Relaxed structures: Al0.25Ga0.75P/ZnS0.5Se0.5 on AlP(110)

Each layer is strained to the substrate's lattice, and an alloy is one quasirandom cell.

Bulk ZnS0.5Se0.5, strained in its (110) plane (8 S, 8 Se and 16 Zn atoms), relaxed in r2SCAN+rVV10:
32
Lattice="7.7259 0 0 0 10.926 0 0 0 7.8422" pbc="T T T"
Zn 3.796 0.014 0.909
Zn 0.003 5.394 0.915
Zn 0.06 0.084 0.976
S 1.911 4.053 0.961
S 5.815 4.056 0.957
Zn 3.862 5.328 0.976
S 1.906 9.596 0.956
Se 5.812 9.591 0.959
S 0.024 1.393 2.92
Se 3.846 1.39 2.921
Zn 5.862 2.738 2.869
Zn 1.872 2.804 2.939
Se 0.022 6.781 2.923
Se 3.84 6.785 2.919
Zn 5.795 8.202 2.941
Zn 1.928 8.274 2.866
Zn 0.003 0.149 4.902
S 1.91 4.049 4.922
Se 5.815 4.053 4.918
Zn 3.795 5.396 4.904
Se 1.91 9.582 4.921
Se 5.815 9.589 4.925
Zn 3.86 0.082 4.975
Zn 0.067 5.464 4.972
S 0.02 1.395 6.881
S 3.842 1.403 6.885
Zn 1.927 2.739 6.866
Zn 5.797 2.672 6.927
S 0.024 6.784 6.886
Se 3.843 6.789 6.883
Zn 5.863 8.131 6.866
Zn 1.865 8.203 6.932

A superlattice of the two layers (8 Al, 24 Ga, 32 P, 16 S, 16 Se and 32 Zn atoms), relaxed in r2SCAN:
128
Lattice="7.7259 0 0 0 10.926 0 0 0 31.0533" pbc="T T T"
Al 0.003 0.045 0.964
P 1.925 4.122 0.955
P 5.802 4.124 0.974
Ga 0.002 5.458 1.023
P 1.915 9.619 0.957
P 5.812 9.615 0.952
Ga 3.863 10.916 1.009
Ga 3.863 5.429 1.064
P 3.864 1.434 2.876
P 7.725 1.431 2.874
Al 1.926 2.789 2.888
Al 5.8 2.793 2.903
P 0 6.905 2.877
P 3.863 6.906 2.891
Al 1.93 8.271 2.88
Ga 5.796 8.27 2.881
Ga 0 0.057 4.801
Ga 3.863 0.06 4.802
P 1.934 4.166 4.806
P 5.792 4.167 4.818
Ga 3.864 5.532 4.813
Ga 7.725 5.526 4.802
P 1.932 9.623 4.813
P 5.793 9.623 4.812
P 3.863 1.435 6.718
P 7.724 1.434 6.719
Ga 1.93 2.798 6.725
Ga 5.794 2.797 6.731
P 0 6.897 6.718
P 3.862 6.897 6.727
Ga 1.932 8.257 6.732
Ga 5.792 8.254 6.727
Al 0 0.065 8.642
Ga 3.864 0.061 8.633
P 1.93 4.162 8.65
Ga 3.864 5.524 8.639
Ga 7.723 5.525 8.633
P 5.796 9.628 8.641
P 5.794 4.161 8.654
P 1.931 9.628 8.651
P 3.864 1.428 10.557
P 7.724 1.427 10.569
Al 1.931 2.787 10.57
Al 5.795 2.791 10.576
P 0 6.897 10.552
P 3.863 6.895 10.557
Al 1.932 8.257 10.571
Ga 5.793 8.256 10.559
Ga 0 0.062 12.503
Ga 3.863 0.068 12.485
P 1.932 4.173 12.484
P 5.793 4.171 12.496
Ga 0.002 5.532 12.475
Ga 3.861 5.535 12.479
P 1.933 9.627 12.502
P 5.793 9.626 12.484
Ga 1.929 2.741 14.346
Ga 5.796 8.158 14.318
P 0.008 1.412 14.427
P 3.856 1.415 14.407
Ga 5.797 2.728 14.354
P 0.006 6.85 14.412
P 3.857 6.851 14.418
Ga 1.929 8.189 14.363
Zn 3.794 0.014 16.246
Zn 0.003 5.412 16.232
Zn 3.861 5.395 16.227
Zn 0.066 0.065 16.313
S 1.923 4.034 16.328
S 5.803 4.037 16.311
S 1.92 9.526 16.32
Se 5.804 9.539 16.35
Zn 5.857 2.671 18.216
Zn 1.931 8.193 18.238
S 0.024 1.331 18.295
Se 3.842 1.328 18.303
Zn 1.873 2.745 18.305
Se 0.025 6.705 18.311
Se 3.838 6.705 18.287
Zn 5.794 8.11 18.317
Zn 3.86 0.018 20.348
Zn 0.003 0.086 20.272
S 1.908 3.982 20.292
Se 5.816 3.98 20.275
Zn 3.798 5.321 20.272
Se 1.91 9.521 20.279
Se 5.815 9.524 20.286
Zn 0.064 5.394 20.353
Zn 1.927 2.67 22.232
Se 3.843 6.723 22.247
Zn 5.862 8.067 22.229
S 0.019 1.327 22.252
S 3.842 1.333 22.261
Zn 5.797 2.605 22.285
S 0.023 6.719 22.262
Zn 1.866 8.138 22.287
Zn 0.002 5.331 24.134
Zn 3.797 10.874 24.131
Zn 0.06 0.015 24.186
S 1.912 3.989 24.165
S 5.815 3.99 24.158
Zn 3.862 5.265 24.185
S 1.908 9.526 24.158
Se 5.812 9.522 24.171
S 0.024 1.334 26.124
Se 3.844 1.327 26.142
Zn 1.872 2.745 26.141
Zn 5.858 2.674 26.072
Se 0.023 6.709 26.149
Se 3.839 6.713 26.137
Zn 1.928 8.205 26.069
Zn 5.796 8.129 26.151
Zn 0.001 0.076 28.091
S 1.907 3.975 28.131
Se 5.817 3.977 28.122
Zn 3.799 5.316 28.122
Se 1.912 9.522 28.108
Se 5.816 9.523 28.132
Zn 3.863 0.014 28.197
Zn 0.062 5.393 28.206
S 0.009 1.337 30.094
S 3.855 1.341 30.118
Zn 1.938 2.742 30.136
S 0.01 6.765 30.105
Se 3.856 6.778 30.071
Zn 5.789 2.696 30.2
Zn 1.868 8.212 30.173
Zn 5.861 8.193 30.179
